Relaxed structures: P-3m1 SnSe2(0001) on Pnma MoO3(100)

6 cells of SnSe2(0001) on 5 of MoO3(100), with [11-20] along [010]; the film is strained by −2.1% and −3.9% in the plane and +3.4% along its normal. The learned potential PET-MAD placed the film on the substrate, for up to three pairs of terminations. DFT then relaxed up to 6 Å on each side of the interface, with the rest of the substrate held and the rest of the film rigid, and the same atoms of each slab alone.

The interface (30 Mo, 90 O, 48 Se and 24 Sn atoms), relaxed in r2SCAN+rVV10:
192
Lattice="3.6869 0 0 0 19.5073 0 0 0 60.48" pbc="T T F"
O 0.919 0.112 7.688
O 0.919 4.014 7.688
O 0.919 7.915 7.688
O 0.919 11.816 7.688
O 0.919 15.718 7.688
Mo 0.919 0.282 9.344
Mo 0.919 4.184 9.344
Mo 0.919 8.085 9.344
Mo 0.919 11.987 9.344
Mo 0.919 15.888 9.344
O 0.918 2.015 9.561
O 0.918 5.917 9.561
O 0.918 9.818 9.561
O 0.918 13.72 9.561
O 0.918 17.621 9.561
O 2.762 3.886 9.885
O 2.762 7.788 9.885
O 2.762 11.689 9.885
O 2.762 15.59 9.885
O 2.762 19.492 9.885
O 0.917 0.001 11.722
O 0.917 3.903 11.722
O 0.917 7.804 11.722
O 0.917 11.706 11.722
O 0.917 15.607 11.722
O 2.76 1.88 12.022
O 2.76 5.781 12.022
O 2.76 9.682 12.022
O 2.76 13.584 12.022
O 2.76 17.485 12.022
Mo 2.764 3.609 12.25
Mo 2.764 7.511 12.25
Mo 2.764 11.412 12.25
Mo 2.764 15.313 12.25
Mo 2.764 19.215 12.25
O 2.765 3.767 13.915
O 2.765 7.669 13.915
O 2.765 11.57 13.915
O 2.765 15.472 13.915
O 2.765 19.373 13.915
O 0.922 1.817 14.51
O 0.922 5.718 14.51
O 0.922 9.62 14.51
O 0.922 13.521 14.51
O 0.922 17.422 14.51
Mo 0.922 1.651 16.176
Mo 0.922 5.553 16.176
Mo 0.922 9.454 16.176
Mo 0.922 13.355 16.176
Mo 0.922 17.257 16.176
O 0.922 3.819 16.398
O 0.922 7.721 16.398
O 0.922 11.622 16.398
O 0.922 15.524 16.398
O 0.922 19.425 16.398
O 2.765 1.95 16.706
O 2.765 5.852 16.706
O 2.765 9.753 16.706
O 2.765 13.655 16.706
O 2.765 17.556 16.706
O 0.922 1.951 18.527
O 0.922 5.853 18.527
O 0.922 9.754 18.527
O 0.922 13.655 18.527
O 0.922 17.557 18.527
O 2.765 0.082 18.835
O 2.765 3.984 18.835
O 2.765 7.885 18.835
O 2.765 11.787 18.835
O 2.765 15.688 18.835
Mo 2.765 2.25 19.057
Mo 2.765 6.152 19.057
Mo 2.765 10.053 19.057
Mo 2.765 13.955 19.057
Mo 2.765 17.856 19.057
O 2.765 2.085 20.723
O 2.765 5.986 20.723
O 2.765 9.888 20.723
O 2.765 13.789 20.723
O 2.765 17.691 20.723
O 0.922 0.134 21.318
O 0.922 4.035 21.318
O 0.922 7.937 21.318
O 0.922 11.838 21.318
O 0.922 15.74 21.318
Mo 0.922 0.301 22.978
Mo 0.921 4.202 22.98
Mo 0.922 8.102 22.979
Mo 0.922 12.004 22.978
Mo 0.921 15.901 22.98
O 0.922 2.031 23.207
O 0.921 5.931 23.207
O 0.922 9.832 23.207
O 0.922 13.734 23.209
O 0.922 17.631 23.208
O 2.766 0 23.504
O 2.765 3.912 23.513
O 2.765 7.799 23.51
O 2.765 11.712 23.505
O 2.765 15.606 23.519
O 0.922 7.793 25.334
O 0.922 11.7 25.341
O 0.923 19.503 25.316
O 0.922 3.906 25.354
O 0.921 15.594 25.357
O 2.766 1.882 25.616
O 2.766 9.674 25.586
O 2.765 5.779 25.718
O 2.765 13.569 25.692
O 2.766 17.478 25.673
Mo 2.767 19.22 25.843
Mo 2.765 3.61 25.883
Mo 2.765 7.524 25.869
Mo 2.766 11.4 25.863
Mo 2.764 15.31 25.892
O 2.764 3.734 27.549
O 2.765 7.762 27.522
O 2.767 11.491 27.529
O 2.769 19.435 27.497
O 2.763 15.485 27.551
Se 2.735 6.066 30.299
Se 0.893 9.389 30.28
Se 0.892 2.792 30.415
Se 2.734 12.704 30.427
Se 0.892 15.911 30.53
Se 2.734 19.103 30.561
Sn 0.892 7.199 31.873
Sn 2.735 10.461 31.905
Sn 2.735 3.942 31.968
Sn 0.891 0.699 32.144
Sn 0.892 13.715 32.082
Sn 2.735 16.957 32.166
Se 2.735 8.279 33.494
Se 0.892 5.07 33.552
Se 0.892 11.482 33.58
Se 2.735 1.845 33.704
Se 2.735 14.761 33.731
Se 0.891 18.048 33.782
Se 0.892 2.879 36.801
Se 2.736 6.13 36.801
Se 0.892 9.381 36.801
Se 2.736 12.632 36.801
Se 0.892 15.884 36.801
Se 2.736 19.135 36.801
Sn 0.891 0.711 38.418
Sn 2.734 3.962 38.418
Sn 0.891 7.213 38.418
Sn 2.734 10.464 38.418
Sn 0.891 13.715 38.418
Sn 2.734 16.967 38.418
Se 2.735 1.799 40.03
Se 0.891 5.05 40.03
Se 2.735 8.301 40.03
Se 0.891 11.552 40.03
Se 2.735 14.804 40.03
Se 0.891 18.055 40.03
Se 0.892 2.879 43.23
Se 2.736 6.13 43.23
Se 0.892 9.381 43.23
Se 2.736 12.632 43.23
Se 0.892 15.884 43.23
Se 2.736 19.135 43.23
Sn 0.891 0.711 44.846
Sn 2.734 3.962 44.846
Sn 0.891 7.213 44.846
Sn 2.734 10.464 44.846
Sn 0.891 13.715 44.846
Sn 2.734 16.967 44.846
Se 2.735 1.799 46.458
Se 0.891 5.05 46.458
Se 2.735 8.301 46.458
Se 0.891 11.552 46.458
Se 2.735 14.804 46.458
Se 0.891 18.055 46.458
Se 0.895 2.901 49.614
Se 2.739 6.152 49.614
Se 0.895 9.404 49.614
Se 2.739 12.655 49.614
Se 0.895 15.906 49.614
Se 2.739 19.157 49.614
Sn 0.896 0.735 51.227
Sn 2.739 3.986 51.227
Sn 0.896 7.237 51.227
Sn 2.739 10.488 51.227
Sn 0.896 13.739 51.227
Sn 2.739 16.991 51.227
Se 2.738 1.822 52.831
Se 0.895 5.074 52.831
Se 2.738 8.325 52.831
Se 0.895 11.576 52.831
Se 2.738 14.827 52.831
Se 0.895 18.078 52.831

The strained slab of P-3m1 SnSe2(0001) alone (48 Se and 24 Sn atoms), relaxed in r2SCAN+rVV10:
72
Lattice="3.6869 0 0 0 19.5073 0 0 0 35.84" pbc="T T F"
Se 0.909 2.819 6.75
Se 2.752 6.07 6.75
Se 0.909 9.321 6.75
Se 2.751 12.572 6.75
Se 0.909 15.824 6.749
Se 2.755 19.075 6.749
Sn 0.912 0.655 8.354
Sn 2.753 3.906 8.354
Sn 0.91 7.157 8.354
Sn 2.752 10.409 8.354
Sn 0.909 13.66 8.354
Sn 2.754 16.912 8.354
Se 2.753 1.741 9.966
Se 0.909 4.992 9.966
Se 2.751 8.244 9.966
Se 0.908 11.494 9.966
Se 2.751 14.746 9.966
Se 0.91 17.997 9.966
Se 0.892 2.882 13.062
Se 2.736 6.133 13.062
Se 0.892 9.384 13.062
Se 2.736 12.635 13.062
Se 0.892 15.887 13.062
Se 2.736 19.138 13.062
Sn 0.891 0.714 14.678
Sn 2.734 3.965 14.678
Sn 0.891 7.216 14.678
Sn 2.734 10.467 14.678
Sn 0.891 13.718 14.678
Sn 2.734 16.97 14.678
Se 2.735 1.802 16.29
Se 0.891 5.053 16.29
Se 2.735 8.304 16.29
Se 0.891 11.555 16.29
Se 2.735 14.807 16.29
Se 0.891 18.058 16.29
Se 0.892 2.882 19.49
Se 2.736 6.133 19.49
Se 0.892 9.384 19.49
Se 2.736 12.635 19.49
Se 0.892 15.887 19.49
Se 2.736 19.138 19.49
Sn 0.891 0.714 21.107
Sn 2.734 3.965 21.107
Sn 0.891 7.216 21.107
Sn 2.734 10.467 21.107
Sn 0.891 13.718 21.107
Sn 2.734 16.97 21.107
Se 2.735 1.802 22.719
Se 0.891 5.053 22.719
Se 2.735 8.304 22.719
Se 0.891 11.555 22.719
Se 2.735 14.807 22.719
Se 0.891 18.058 22.719
Se 0.895 2.904 25.875
Se 2.739 6.155 25.875
Se 0.895 9.407 25.875
Se 2.739 12.658 25.875
Se 0.895 15.909 25.875
Se 2.739 19.16 25.875
Sn 0.896 0.738 27.487
Sn 2.739 3.989 27.487
Sn 0.896 7.24 27.487
Sn 2.739 10.491 27.487
Sn 0.896 13.742 27.487
Sn 2.739 16.994 27.487
Se 2.738 1.825 29.091
Se 0.895 5.077 29.091
Se 2.738 8.328 29.091
Se 0.895 11.579 29.091
Se 2.738 14.83 29.091
Se 0.895 18.081 29.091
